Ba2Ga2Al2Se5S3 (P1)

This crystal was built from BaGaAlS4 (P4/nbm; itself a constructed crystal) by replacing 62.5% of the S by Se in an ordered pattern.

Structure relaxed by r2SCAN in our DFT code. Also run on that structure: the hybrid HSE06 (VASP). Relaxed separately: PBEsol (our DFT code).

Computing times, on virtual CPUs of a shared AMD EPYC server
Method | k-points | One run
r2SCAN (our DFT code) | 3×3×4 | 2.5 min on 1 CPU
PBEsol (our DFT code) | 3×3×4 | 84 s on 1 CPU
r2SCAN+D4 (our DFT code) | 3×3×4 | 61 s on 1 CPU
HSE06 (VASP) | 2×2×2 | not given
DD-r2SCANH (our DFT code) | 2×2×2 | 58 s on 2 CPUs
One run is the wall time to compute the 14-atom cell from scratch, at fixed geometry with those k-points, plus any analysis of its bands, orbitals and charges, which differs between methods. One run of DD-r2SCANH (our DFT code) leaves out the run for its permittivity.

The formation energy's elemental references include the S8 molecule.

Property | Method and value
Band gap (eV) | r2SCAN gives 2.62, HSE06 gives 3.18, PBEsol gives 2.00
Formation energy (eV/atom) | r2SCAN gives −1.466, PBEsol gives −1.250
Volume per atom (Å³) | r2SCAN gives 28.07, PBEsol gives 26.86
Mean static permittivity | r2SCAN gives 8.6, PBEsol gives 9.4

In r2SCAN the gap is indirect; the valence edge is mainly Se p and S p. Local-orbital rev-vdW-DF2 in the program CP2K has no result, as its relaxation didn't settle in 14 steps. rMS-RPBEl in the program VASP has no result, as its relaxation didn't settle in 14 steps.

At 0 K, r2SCAN finds no imaginary vibration at the zone centre. Its r2SCAN energy of mixing from BaGaAlS4 and BaGaAlSe4 in the P4/nbm structure is +6 meV/atom.

Triclinic, P1 (No. 1), with a = 6.120 Å, b = 8.008 Å, c = 8.019 Å, α = 90.0°, β = 90.2°, γ = 90.3°
Al (0.000, 0.003, 0.500), (0.000, 0.501, 0.999)
Se (0.251, 0.339, 0.836), (0.751, 0.337, 0.162), (0.250, 0.665, 0.161), (0.748, 0.841, 0.337), (0.250, 0.841, 0.664)
S (0.758, 0.155, 0.650), (0.241, 0.156, 0.351), (0.761, 0.652, 0.846)
Ga (0.499, 0.008, 0.499), (0.505, 0.505, 0.997)
Ba (0.992, 0.001, 0.997), (0.993, 0.497, 0.503)